Relaxed structures from a DFT study of the reaction Si-CH3 + NH3 → Si-NH2 + CH4 of one molecule with one Si-CH3 bond in organosilicate glass (SiCOH) with one methyl group to three Si (modelled as Si30C10O55H30)

They can include metastable forms, forms that only their symmetry keeps from distorting, and reference structures, such as a clean host or a free molecule. Many lattices were held, and may come from another functional. Learned potentials proposed many of the starting structures, and made any amorphous part.

A cell of the film after the reaction, with the volatile product taken out (9 C, 29 H, 1 N, 55 O and 30 Si atoms), relaxed in r2SCAN+rVV10:
124
Lattice="12.0529 -0.1665 0.149 -0.1665 11.8521 0.194 0.1479 0.1981 12.4905" pbc="T T T"
O 10.581 0.191 0.229
O 3.98 9.256 0.503
C 8.531 9.574 0.532
H 3.05 4.074 0.576
H 9.603 9.772 0.567
O 4.374 1.289 0.681
Si 2.79 1.654 0.752
Si 8.92 5.488 0.764
H 8.025 10.409 1.022
O 6.81 2.212 1.149
O 5.809 7.448 1.128
H 8.323 8.675 1.117
C 2.502 3.401 1.246
H 1.438 3.654 1.192
H 10.443 7.365 1.266
O 9.472 2.242 1.401
Si 10.282 0.871 1.662
Si 5.61 1.28 1.696
O 8.115 4.438 1.713
H 2.918 6.488 1.673
Si 4.558 8.323 1.706
O 2.046 0.618 1.791
C 9.907 6.604 1.84
Si 8.075 2.853 1.937
O 6.007 11.625 2.115
H 2.852 3.583 2.267
H 10.64 5.979 2.365
C 3.253 7.23 2.404
O 11.64 1.196 2.483
H 9.276 7.096 2.588
H 2.388 7.829 2.706
O 9.179 11.71 2.68
Si 0.884 0.565 2.921
O 5.128 9.257 2.914
O 5.083 1.836 3.138
H 3.629 6.695 3.282
Si 5.872 10.598 3.372
O 7.937 2.5 3.495
O 0.253 10.901 3.45
H 11.283 7.648 3.583
O 7.365 10.257 3.914
Si 8.756 11.068 4.099
O 1.406 1.272 4.272
N 11.76 8.119 4.34
H 0.615 7.876 4.368
O 5.034 11.37 4.54
Si 5.105 1.13 4.606
Si 11.502 9.759 4.639
O 9.902 10.045 4.561
O 8.736 0.44 4.96
Si 7.949 1.864 4.969
O 3.798 1.566 5.404
O 6.413 1.628 5.427
H 6.501 7.872 5.444
H 1.903 4.043 5.586
Si 2.192 1.6 5.654
O 8.695 2.924 5.907
H 7.143 6.302 5.959
H 5.395 6.593 5.98
O -0.051 10.269 5.988
C 6.372 7.053 6.16
C 1.651 3.235 6.28
H 0.565 3.239 6.429
O 1.904 0.462 6.766
H 0.012 6.943 6.811
H 2.122 3.446 7.246
Si 9.1 3.327 7.408
O 9.892 4.731 7.39
H 0.897 5.586 7.542
C 0.197 6.401 7.744
Si 11.511 10.214 7.669
Si 6.515 7.662 7.886
O 3.387 10.425 7.908
O 10.685 11.582 7.889
O 10.053 2.165 8.028
O 10.564 8.968 8.035
O 7.946 8.422 8.082
O 5.341 8.736 8.206
Si 2.102 11.358 8.195
O 8.285 0.174 8.269
O 7.751 3.434 8.289
H 3.828 4.798 8.349
H 0.666 7.095 8.448
O 0.799 10.405 8.438
Si 9.821 0.636 8.516
Si 10.666 5.589 8.555
O 6.407 6.414 8.932
Si 9.344 8.331 8.883
Si 4.642 10.025 8.861
O 5.627 11.309 8.903
H 3.319 6.32 9.097
O 9.705 6.775 9.115
O 2.601 0.391 9.327
C 3.782 5.348 9.295
Si 7.102 0.094 9.397
Si 7.351 3.114 9.83
O 10.883 4.578 9.803
O 6.824 1.591 9.951
H 3.135 4.788 9.978
Si 5.481 5.558 9.961
O 10.02 0.559 10.123
O 6.171 4.114 10.248
O 9.217 9.141 10.279
O 4.123 9.659 10.345
O 0.397 0.448 10.643
H 1.495 8.084 10.641
O 8.675 3.33 10.746
Si 1.99 0.358 10.827
O 7.391 11.019 10.823
Si 10.183 3.849 11.056
Si 11.089 0.976 11.256
O 6.84 8.52 11.252
Si 8.045 9.622 11.314
O 11.149 2.588 11.386
O 5.441 6.322 11.406
H 2.698 7.111 11.511
C 2.11 8.033 11.547
O 2.421 1.629 11.719
Si 3.191 9.52 11.664
O 2.259 10.851 11.771
Si 6.546 7.223 12.171
O 10.102 4.89 12.286
O 7.951 6.445 12.359
H 1.432 7.976 12.404

A cell of the film after the reaction, with the volatile product taken out (9 C, 29 H, 1 N, 55 O and 30 Si atoms), relaxed in r2SCAN+rVV10:
124
Lattice="12.0529 -0.1665 0.149 -0.1665 11.8521 0.194 0.1479 0.1981 12.4905" pbc="T T T"
O 10.492 0.188 0.214
H 3.086 4.091 0.517
O 3.98 9.238 0.537
C 8.499 9.577 0.56
H 9.575 9.747 0.611
O 4.39 1.287 0.666
Si 2.81 1.673 0.721
Si 8.935 5.515 0.74
H 8.009 10.434 1.026
O 6.797 2.261 1.149
H 1.467 3.684 1.121
O 5.828 7.445 1.137
H 10.465 7.388 1.146
C 2.53 3.428 1.19
H 8.256 8.694 1.155
O 9.456 2.271 1.411
Si 10.256 0.891 1.651
Si 5.613 1.307 1.696
O 8.124 4.484 1.704
H 2.886 6.548 1.737
Si 4.585 8.32 1.74
O 2.054 0.657 1.774
C 9.95 6.648 1.767
Si 8.063 2.901 1.935
O 6.038 11.666 2.135
H 2.87 3.623 2.212
H 10.706 6.043 2.282
O 11.642 1.217 2.428
C 3.324 7.214 2.486
H 9.362 7.176 2.522
O 9.179 11.743 2.71
Si 0.881 0.602 2.892
O 5.184 9.28 2.915
H 2.519 7.787 2.959
O 5.056 1.863 3.127
H 11.859 8.037 3.087
H 3.788 6.589 3.257
Si 5.892 10.633 3.388
O 0.252 10.937 3.425
O 7.905 2.569 3.494
O 7.375 10.311 3.966
N 11.842 8.218 4.083
Si 8.757 11.139 4.146
O 1.377 1.3 4.258
O 5.024 11.403 4.538
Si 5.078 1.162 4.598
H 11.424 7.433 4.569
Si 11.51 9.79 4.603
O 9.918 10.163 4.654
O 8.715 0.53 4.978
Si 7.909 1.941 4.97
O 3.766 1.587 5.394
O 6.375 1.684 5.422
H 6.503 7.877 5.464
Si 2.163 1.582 5.655
H 1.821 4.019 5.679
O 8.636 3.014 5.908
H 7.075 6.27 5.951
H 5.343 6.643 5.987
O -0.055 10.134 5.984
C 6.342 7.054 6.169
C 1.598 3.182 6.348
H 0.516 3.157 6.517
O 1.902 0.394 6.725
H 0.132 6.95 6.911
H 2.082 3.369 7.312
Si 9.109 3.348 7.404
O 9.927 4.741 7.385
H 0.941 5.56 7.656
Si 11.498 10.166 7.654
C 0.242 6.381 7.839
O 10.678 11.548 7.832
O 10.059 2.145 7.946
Si 6.504 7.635 7.902
O 3.384 10.397 7.937
O 7.945 8.373 8.109
O 10.546 8.934 8.056
O 5.345 8.719 8.236
Si 2.087 11.323 8.186
O 8.289 0.167 8.256
O 7.796 3.454 8.336
H 3.826 4.705 8.407
O 0.78 10.377 8.432
Si 9.832 0.625 8.464
Si 10.683 5.57 8.583
H 0.688 7.052 8.581
O 6.385 6.379 8.936
Si 9.337 8.296 8.918
Si 4.647 10.008 8.884
O 5.635 11.291 8.911
H 3.284 6.221 9.144
O 9.716 6.745 9.155
O 2.557 0.377 9.31
C 3.78 5.266 9.346
Si 7.113 0.085 9.391
O 10.874 4.52 9.799
O 6.822 1.58 9.94
Si 7.371 3.098 9.861
H 3.161 4.695 10.046
Si 5.481 5.527 9.987
O 10.064 0.573 10.068
O 6.2 4.102 10.294
O 9.215 9.109 10.311
O 4.142 9.652 10.374
O 0.397 0.406 10.716
H 1.493 8.107 10.658
Si 1.996 0.347 10.831
O 8.689 3.273 10.794
O 7.421 11.022 10.819
Si 10.193 3.819 11.077
Si 11.082 0.96 11.257
O 6.818 8.532 11.255
Si 8.038 9.616 11.331
O 11.173 2.57 11.413
O 5.439 6.319 11.418
H 2.69 7.11 11.511
C 2.111 8.038 11.559
O 2.454 1.634 11.685
Si 3.206 9.513 11.69
O 2.289 10.855 11.786
Si 6.545 7.226 12.172
O 10.113 4.893 12.276
O 7.963 6.461 12.328
H 1.435 7.974 12.419

A cell of the film after the gas was taken out (10 C, 30 H, 55 O and 30 Si atoms), relaxed in r2SCAN+rVV10:
125
Lattice="12.0529 -0.1665 0.149 -0.1665 11.8521 0.194 0.1479 0.1981 12.4905" pbc="T T T"
O 10.351 0.116 0.218
H 2.843 4.025 0.511
O 3.767 9.184 0.486
C 8.281 9.526 0.495
H 9.357 9.699 0.533
O 4.17 1.237 0.663
Si 2.586 1.606 0.712
Si 8.698 5.435 0.732
H 7.793 10.383 0.964
O 6.587 2.193 1.15
H 1.232 3.609 1.133
H 10.218 7.326 1.111
O 5.609 7.385 1.103
H 8.049 8.645 1.098
C 2.297 3.358 1.188
O 9.249 2.18 1.386
Si 10.058 0.809 1.647
Si 5.397 1.243 1.689
O 7.925 4.399 1.726
H 2.723 6.429 1.657
C 9.695 6.597 1.736
Si 4.359 8.259 1.687
O 1.83 0.581 1.753
Si 7.865 2.813 1.934
O 5.813 11.594 2.111
H 2.647 3.55 2.207
H 10.445 6.009 2.275
C 3.08 7.151 2.397
O 11.421 1.136 2.462
H 9.098 7.137 2.477
H 2.222 7.732 2.749
O 8.959 11.651 2.672
Si 0.676 0.519 2.89
O 4.935 9.21 2.879
O 4.856 1.79 3.129
H 11.688 7.783 3.123
H 3.485 6.592 3.246
Si 5.664 10.552 3.355
O 0.062 10.848 3.419
O 7.728 2.45 3.49
O 7.149 10.209 3.917
Si 8.543 11.016 4.095
O 1.199 1.222 4.243
C 11.68 7.961 4.2
H 0.613 7.866 4.449
O 4.808 11.316 4.518
Si 4.883 1.075 4.593
H 10.943 7.287 4.649
Si 11.303 9.708 4.601
O 9.695 9.998 4.552
O 8.527 0.39 4.955
Si 7.731 1.81 4.961
O 3.579 1.508 5.4
O 6.194 1.566 5.412
H 6.207 7.78 5.42
Si 1.972 1.527 5.64
H 1.647 3.968 5.614
O 8.465 2.87 5.908
H 6.804 6.186 5.916
H 5.071 6.545 5.99
C 6.07 6.967 6.141
O 11.763 10.027 6.12
C 1.415 3.144 6.297
H 0.332 3.128 6.458
O 1.684 0.364 6.727
H 11.926 6.704 7.012
H 1.893 3.345 7.261
Si 8.882 3.269 7.405
O 9.683 4.671 7.374
H 0.699 5.49 7.608
Si 11.269 10.141 7.648
C 0.004 6.312 7.795
Si 6.271 7.571 7.863
O 3.147 10.325 7.891
O 10.445 11.509 7.869
O 9.828 2.098 8.021
O 7.722 8.299 8.03
O 10.324 8.887 7.999
O 5.129 8.671 8.201
Si 1.868 11.269 8.168
O 8.052 0.117 8.25
O 7.54 3.388 8.297
H 3.595 4.663 8.356
O 0.556 10.331 8.421
Si 9.59 0.568 8.503
H 0.458 6.99 8.525
Si 10.448 5.512 8.559
Si 4.415 9.956 8.839
O 6.155 6.329 8.913
Si 9.108 8.247 8.854
O 5.385 11.254 8.854
H 3.052 6.18 9.092
O 9.492 6.702 9.116
O 2.368 0.309 9.294
C 3.542 5.222 9.297
Si 6.689 11.883 9.556
Si 7.124 3.043 9.829
O 10.64 4.481 9.79
O 6.576 1.524 9.922
H 2.915 4.652 9.99
Si 5.24 5.474 9.952
O 9.801 0.478 10.108
O 8.967 9.08 10.233
O 5.951 4.045 10.258
O 3.911 9.606 10.332
O 0.182 0.376 10.644
H 1.259 8.046 10.631
Si 1.777 0.29 10.804
O 8.445 3.226 10.754
O 7.131 10.943 10.783
Si 9.951 3.759 11.052
Si 10.866 0.896 11.245
O 6.609 8.436 11.214
Si 7.798 9.553 11.277
O 10.927 2.507 11.38
O 5.189 6.257 11.388
H 2.471 7.051 11.466
C 1.889 7.976 11.525
Si 2.978 9.456 11.648
O 2.233 1.567 11.674
O 2.048 10.79 11.759
Si 6.315 7.144 12.14
O 9.875 4.811 12.269
O 7.707 6.341 12.31
H 1.225 7.909 12.393

A cell of the film with the gas or its products, at a minimum along the reaction's path (10 C, 33 H, 1 N, 55 O and 30 Si atoms), relaxed in r2SCAN+rVV10:
129
Lattice="12.0529 -0.1665 0.149 -0.1665 11.8521 0.194 0.1479 0.1981 12.4905" pbc="T T T"
O 10.319 0.121 0.297
H 9.406 9.701 0.435
C 8.336 9.495 0.455
H 2.897 3.948 0.566
O 3.791 9.248 0.619
O 4.151 1.118 0.737
Si 2.581 1.539 0.799
Si 8.625 5.379 0.867
H 8.186 8.576 1.027
H 7.843 10.307 0.995
O 6.585 2.005 1.22
H 1.285 3.581 1.214
O 5.584 7.368 1.166
C 2.344 3.302 1.258
O 9.236 2.162 1.507
H 10.129 7.188 1.519
Si 10.032 0.778 1.741
O 7.747 4.298 1.712
H 2.724 6.377 1.652
Si 5.373 1.094 1.768
Si 4.339 8.232 1.774
O 1.814 0.543 1.855
Si 7.804 2.728 2.003
C 9.514 6.455 2.047
O 5.759 11.44 2.198
H 2.712 3.499 2.27
C 3.027 7.111 2.404
O 11.396 1.085 2.56
H 10.169 5.826 2.659
H 8.82 6.968 2.721
H 2.143 7.681 2.702
O 8.926 11.602 2.739
Si 0.654 0.468 2.98
O 4.911 9.089 3.039
O 4.843 1.663 3.204
H 11.638 7.705 3.224
H 3.392 6.564 3.28
Si 5.651 10.44 3.476
O 0.055 10.788 3.475
O 7.674 2.424 3.574
O 7.152 10.121 4.004
Si 8.528 10.961 4.166
O 1.16 1.16 4.345
C 11.669 7.908 4.296
H 0.616 7.826 4.516
O 9.695 9.964 4.629
O 4.825 11.223 4.648
Si 4.874 0.986 4.687
Si 11.299 9.662 4.669
H 10.949 7.245 4.787
O 8.495 0.344 5.014
Si 7.705 1.766 5.038
O 3.558 1.413 5.477
O 6.171 1.52 5.503
H 5.954 7.741 5.457
Si 1.954 1.474 5.727
H 1.701 3.925 5.67
H 6.563 6.145 5.928
O 8.462 2.813 5.984
H 4.845 6.531 6.124
C 5.858 6.94 6.196
O 11.772 10.022 6.178
C 1.44 3.116 6.361
H 0.356 3.136 6.514
O 1.645 0.338 6.837
H 11.951 6.664 7.107
H 1.918 3.314 7.325
O 9.725 4.625 7.424
Si 8.901 3.237 7.468
Si 11.248 10.113 7.695
H 0.706 5.507 7.819
Si 6.195 7.558 7.891
O 7.662 8.274 7.934
O 10.439 11.484 7.949
O 10.277 8.862 7.983
O 3.107 10.287 7.995
O 9.846 2.078 8.105
C 12.037 6.155 8.072
O 8.052 0.115 8.295
O 5.095 8.665 8.327
Si 1.825 11.227 8.266
O 7.569 3.393 8.367
H 3.589 4.663 8.414
O 0.516 10.274 8.5
Si 9.588 0.549 8.577
Si 10.41 5.511 8.624
H 0.38 7.046 8.644
Si 9.025 8.236 8.794
O 5.381 11.286 8.815
Si 4.412 9.99 8.916
O 6.154 6.328 8.964
H 3.074 6.213 9.099
O 9.393 6.692 9.086
C 3.536 5.25 9.338
O 2.324 0.258 9.395
Si 6.667 11.891 9.575
Si 7.114 3.041 9.885
O 10.57 4.538 9.908
O 6.563 1.525 9.956
H 2.884 4.717 10.037
Si 5.235 5.471 10.001
O 9.768 0.457 10.187
O 8.853 9.087 10.158
O 5.922 4.029 10.283
O 3.999 9.762 10.458
H 1.678 7.82 10.572
O 0.139 0.348 10.731
O 7.058 10.935 10.807
Si 1.73 0.225 10.902
O 8.403 3.231 10.853
Si 9.907 3.768 11.158
H 11.535 8.463 11.198
Si 10.83 0.892 11.323
O 6.571 8.424 11.275
Si 7.749 9.551 11.278
O 10.891 2.506 11.436
H 10.15 7.628 11.38
O 5.212 6.221 11.453
H 11.575 6.85 11.505
C 2.187 7.865 11.541
H 2.906 7.042 11.582
N 11.098 7.719 11.74
Si 3.052 9.473 11.742
O 2.202 1.493 11.774
O 1.975 10.699 11.833
Si 6.314 7.133 12.211
H 1.439 7.723 12.326
O 9.842 4.789 12.406
O 7.727 6.369 12.394

A cell of the film with the gas or its products, at a minimum along the reaction's path (10 C, 33 H, 1 N, 55 O and 30 Si atoms), relaxed in r2SCAN+rVV10:
129
Lattice="12.0529 -0.1665 0.149 -0.1665 11.8521 0.194 0.1479 0.1981 12.4905" pbc="T T T"
O 10.498 0.163 0.135
H 2.871 4.056 0.331
O 3.814 9.183 0.384
O 4.267 1.317 0.571
Si 2.671 1.638 0.576
Si 8.797 5.447 0.637
H 8.102 10.336 0.745
H 8.429 8.6 0.772
H 1.263 3.619 0.946
C 2.332 3.389 1.014
H 10.309 7.209 0.991
O 5.713 7.421 0.982
O 6.691 2.243 1.091
O 9.351 2.214 1.291
H 2.861 6.382 1.529
N 9.726 6.561 1.507
O 1.911 0.613 1.614
Si 10.159 0.844 1.556
Si 5.491 1.286 1.6
Si 4.44 8.259 1.568
O 8.063 4.439 1.681
Si 7.981 2.849 1.87
H 2.667 3.609 2.033
O 5.881 11.621 1.988
H 9.363 6.988 2.349
C 3.196 7.109 2.274
O 11.504 1.159 2.404
O 9.031 11.67 2.529
H 2.32 7.658 2.631
Si 0.776 0.523 2.766
O 4.989 9.228 2.757
O 4.956 1.804 3.053
H 3.621 6.556 3.118
H 11.717 7.687 3.058
Si 5.744 10.56 3.218
O 0.158 10.841 3.242
O 7.857 2.462 3.422
O 7.235 10.182 3.74
H 7.907 6.532 3.858
Si 8.626 10.987 3.932
O 1.331 1.182 4.126
C 11.804 7.96 4.113
H 9.461 5.691 4.173
H 0.776 7.918 4.285
O 9.783 9.953 4.342
Si 11.398 9.717 4.437
O 4.923 11.314 4.412
Si 4.994 1.069 4.506
C 8.523 6.033 4.611
H 11.133 7.307 4.68
O 8.612 0.332 4.826
Si 7.851 1.768 4.871
H 7.985 5.16 4.98
O 3.692 1.483 5.326
O 6.31 1.553 5.323
H 5.945 7.766 5.27
H 8.714 6.722 5.436
Si 2.079 1.509 5.53
H 1.781 3.953 5.476
O 8.62 2.779 5.84
H 6.061 6.07 5.772
O 11.817 10.134 5.944
H 4.577 6.99 6.08
C 5.671 7.05 6.052
C 1.517 3.138 6.157
H 0.429 3.138 6.285
O 1.763 0.36 6.622
H -0.013 6.823 6.687
H 1.969 3.34 7.134
Si 9.003 3.237 7.327
O 9.825 4.624 7.269
H 0.827 5.502 7.518
Si 11.323 10.143 7.477
C 0.115 6.321 7.651
Si 6.27 7.596 7.7
O 7.808 8.145 7.652
O 10.383 8.855 7.714
O 3.221 10.301 7.78
O 10.485 11.479 7.805
O 9.926 2.083 8.005
Si 1.929 11.236 8.044
O 8.101 0.145 8.168
O 7.638 3.403 8.178
O 5.337 8.821 8.19
H 3.648 4.678 8.255
H 0.546 7.047 8.347
O 0.612 10.291 8.252
Si 9.648 0.548 8.448
Si 10.564 5.521 8.426
Si 9.148 8.221 8.552
O 6.183 6.375 8.777
Si 4.493 10.046 8.765
O 5.38 11.405 8.771
O 9.583 6.714 8.936
H 3.089 6.189 8.99
O 2.432 0.256 9.181
C 3.594 5.239 9.194
Si 6.895 0.093 9.275
Si 7.217 3.101 9.719
O 10.766 4.544 9.698
Si 5.294 5.513 9.833
O 6.684 1.582 9.867
H 2.977 4.664 9.893
O 8.93 9.142 9.862
O 9.847 0.447 10.057
O 6.03 4.094 10.12
O 3.984 9.675 10.248
O 0.256 0.419 10.504
H 1.37 8.018 10.476
O 8.535 3.316 10.637
Si 1.844 0.279 10.688
O 7.132 10.943 10.661
Si 10.05 3.814 10.939
Si 7.885 9.562 11.049
Si 10.945 0.923 11.143
O 6.732 8.415 11.093
O 10.993 2.534 11.249
O 5.255 6.29 11.272
H 2.595 7.051 11.326
C 1.986 7.959 11.38
O 2.352 1.55 11.536
Si 3.033 9.465 11.543
O 2.062 10.771 11.662
Si 6.412 7.139 12.027
O 9.983 4.854 12.166
O 7.763 6.273 12.202
H 1.31 7.864 12.237
H 9.774 9.924 12.599
C 8.706 9.713 12.678

A cell of the film after the reaction, with the volatile product taken out (9 C, 29 H, 1 N, 55 O and 30 Si atoms), relaxed in r2SCAN+rVV10:
124
Lattice="12.0529 -0.1665 0.149 -0.1665 11.8521 0.194 0.1479 0.1981 12.4905" pbc="T T T"
H 2.918 4.027 0.41
O 3.849 9.182 0.356
C 8.372 9.512 0.389
H 9.438 9.746 0.428
O 4.249 1.242 0.526
Si 2.664 1.609 0.595
Si 8.76 5.441 0.594
H 7.841 10.327 0.886
O 6.669 2.2 1.013
H 1.313 3.61 1.044
O 5.707 7.392 0.959
H 8.193 8.596 0.957
C 2.377 3.356 1.087
H 10.171 7.26 1.112
O 9.329 2.213 1.277
Si 10.12 0.827 1.514
H 2.829 6.413 1.527
O 1.918 0.574 1.635
Si 5.478 1.25 1.55
O 7.987 4.422 1.596
N 9.636 6.522 1.554
Si 4.454 8.256 1.551
Si 7.935 2.835 1.809
O 5.889 11.6 1.976
H 2.737 3.542 2.104
O 11.499 1.122 2.311
C 3.183 7.14 2.265
H 9.235 6.844 2.426
O 9.02 11.675 2.545
H 2.321 7.715 2.617
O 5.027 9.21 2.743
Si 0.747 0.506 2.754
O 4.932 1.798 2.988
H 11.599 7.73 2.99
H 3.593 6.585 3.115
Si 5.736 10.561 3.222
O 0.132 10.832 3.276
O 7.776 2.479 3.363
O 7.219 10.234 3.801
Si 8.609 11.048 3.973
O 1.244 1.205 4.118
C 11.673 7.946 4.058
H 0.626 7.83 4.238
O 9.762 10.033 4.434
O 4.867 11.322 4.376
Si 4.944 1.081 4.451
Si 11.363 9.708 4.466
H 10.96 7.299 4.58
O 8.595 0.427 4.827
Si 7.784 1.838 4.833
O 3.634 1.517 5.247
O 6.25 1.572 5.28
H 6.351 7.841 5.3
H 1.703 3.975 5.446
Si 2.03 1.535 5.502
O 8.503 2.909 5.777
H 6.968 6.252 5.791
H 5.228 6.574 5.824
C 6.213 7.015 6.005
O 11.846 10.014 5.982
C 1.474 3.16 6.14
H 0.391 3.147 6.304
O 1.756 0.387 6.608
H 12.012 6.714 6.879
H 1.955 3.373 7.1
O 9.758 4.693 7.237
Si 8.954 3.292 7.269
H 0.78 5.502 7.484
Si 11.355 10.15 7.511
C 0.084 6.325 7.665
Si 6.362 7.599 7.74
O 10.531 11.521 7.722
O 9.91 2.112 7.849
O 3.237 10.363 7.77
O 7.8 8.343 7.948
O 10.407 8.902 7.876
Si 1.947 11.292 8.047
O 8.139 0.128 8.121
O 5.201 8.684 8.067
O 7.63 3.404 8.185
H 3.684 4.656 8.211
O 0.64 10.343 8.287
Si 9.678 0.588 8.35
Si 10.527 5.527 8.424
H 0.535 7.005 8.395
Si 9.199 8.267 8.745
Si 4.498 9.971 8.719
O 6.234 6.339 8.768
O 5.482 11.257 8.756
H 3.13 6.173 8.939
O 9.573 6.716 8.987
C 3.625 5.22 9.149
O 2.433 0.328 9.178
Si 6.791 11.894 9.444
Si 7.211 3.06 9.715
O 10.717 4.491 9.652
O 6.675 1.537 9.808
H 3.001 4.649 9.844
Si 5.318 5.486 9.81
O 9.895 0.521 9.955
O 6.034 4.062 10.134
O 9.087 9.09 10.134
O 3.986 9.608 10.204
O 0.253 0.382 10.545
H 1.321 8.069 10.51
O 8.528 3.25 10.646
Si 1.85 0.3 10.69
O 7.252 10.961 10.671
Si 10.036 3.788 10.929
Si 10.938 0.924 11.116
O 6.712 8.449 11.078
O 5.253 6.29 11.233
Si 7.903 9.563 11.163
O 11.011 2.534 11.263
H 2.541 7.061 11.316
C 1.961 7.986 11.395
Si 3.055 9.462 11.523
O 2.3 1.579 11.56
O 2.131 10.799 11.638
Si 6.4 7.148 11.989
O 9.963 4.858 12.132
O 7.769 6.301 12.133
H 1.308 7.905 12.271
O 10.527 0.339 12.566

A cell of the film after the reaction, with the volatile product taken out (9 C, 29 H, 1 N, 55 O and 30 Si atoms), relaxed in r2SCAN+rVV10:
124
Lattice="12.0529 -0.1665 0.149 -0.1665 11.8521 0.194 0.1479 0.1981 12.4905" pbc="T T T"
H 3.024 4.073 0.444
O 3.982 9.228 0.389
C 8.512 9.564 0.415
H 9.582 9.774 0.449
O 4.385 1.302 0.578
Si 2.796 1.653 0.633
Si 8.892 5.484 0.647
H 8.001 10.398 0.901
O 5.834 7.433 0.998
H 8.312 8.661 0.998
O 6.806 2.251 1.066
C 2.488 3.398 1.119
H 1.421 3.64 1.071
H 10.286 7.321 1.161
O 9.466 2.252 1.319
Si 10.263 0.87 1.562
Si 5.613 1.301 1.602
H 2.954 6.463 1.564
N 9.763 6.575 1.601
Si 4.583 8.303 1.586
O 2.049 0.612 1.667
O 8.132 4.464 1.658
Si 8.076 2.876 1.861
O 6.022 11.648 2.017
H 2.841 3.59 2.138
C 3.308 7.191 2.301
O 11.637 1.171 2.366
H 9.366 6.883 2.48
O 9.161 11.715 2.587
H 2.447 7.768 2.65
Si 0.887 0.545 2.794
O 5.157 9.256 2.777
O 5.072 1.842 3.044
H 11.75 7.757 3.046
H 3.716 6.637 3.152
Si 5.871 10.604 3.259
O 0.265 10.872 3.313
O 7.924 2.507 3.413
O 7.355 10.269 3.83
Si 8.748 11.078 4.009
C 11.828 7.984 4.111
O 1.401 1.24 4.154
H 0.783 7.88 4.29
O 5.008 11.361 4.42
Si 5.088 1.119 4.504
Si 11.501 9.746 4.504
O 9.897 10.054 4.462
H 11.121 7.337 4.642
O 8.736 0.449 4.873
Si 7.932 1.863 4.883
O 3.781 1.551 5.306
O 6.396 1.604 5.331
H 6.479 7.872 5.33
Si 2.174 1.575 5.543
H 1.846 4.016 5.474
O 8.659 2.93 5.827
H 7.058 6.27 5.825
H 5.326 6.635 5.862
C 6.322 7.053 6.039
O 11.974 10.07 6.019
C 1.615 3.204 6.17
H 0.531 3.189 6.33
O 1.883 0.432 6.65
H 0.093 6.917 6.77
H 2.091 3.421 7.131
Si 9.097 3.325 7.319
O 9.897 4.727 7.286
H 0.915 5.54 7.526
Si 11.487 10.192 7.551
C 0.22 6.365 7.706
Si 6.491 7.641 7.771
O 3.37 10.404 7.801
O 10.661 11.559 7.778
O 10.052 2.153 7.916
O 10.542 8.938 7.905
O 7.936 8.372 7.965
O 5.342 8.737 8.102
Si 2.08 11.332 8.083
O 8.271 0.177 8.168
O 7.765 3.441 8.224
H 3.816 4.7 8.246
O 0.774 10.38 8.324
Si 9.811 0.627 8.408
H 0.674 7.046 8.433
Si 10.663 5.569 8.47
O 6.361 6.385 8.804
Si 9.33 8.307 8.772
Si 4.632 10.02 8.751
O 5.608 11.313 8.787
H 3.259 6.216 8.973
O 9.707 6.759 9.027
O 2.57 0.366 9.214
C 3.755 5.263 9.184
Si 7.083 0.089 9.29
O 10.854 4.542 9.705
Si 7.344 3.104 9.755
Si 5.447 5.531 9.846
O 6.806 1.582 9.855
H 3.129 4.692 9.878
O 10.021 0.553 10.013
O 6.166 4.108 10.168
O 9.21 9.139 10.154
O 4.122 9.655 10.238
H 1.469 8.096 10.536
O 0.389 0.434 10.577
Si 1.985 0.341 10.725
O 8.66 3.299 10.686
O 7.368 10.998 10.705
Si 10.168 3.834 10.977
O 6.85 8.481 11.117
Si 11.075 0.967 11.162
Si 8.032 9.605 11.194
O 11.14 2.577 11.306
O 5.383 6.331 11.272
H 2.691 7.099 11.355
C 2.104 8.021 11.425
O 2.447 1.615 11.595
Si 3.189 9.503 11.555
O 2.258 10.835 11.67
Si 6.531 7.185 12.031
O 10.095 4.9 12.184
O 7.894 6.332 12.184
H 1.446 7.94 12.297
O 10.682 0.381 12.617
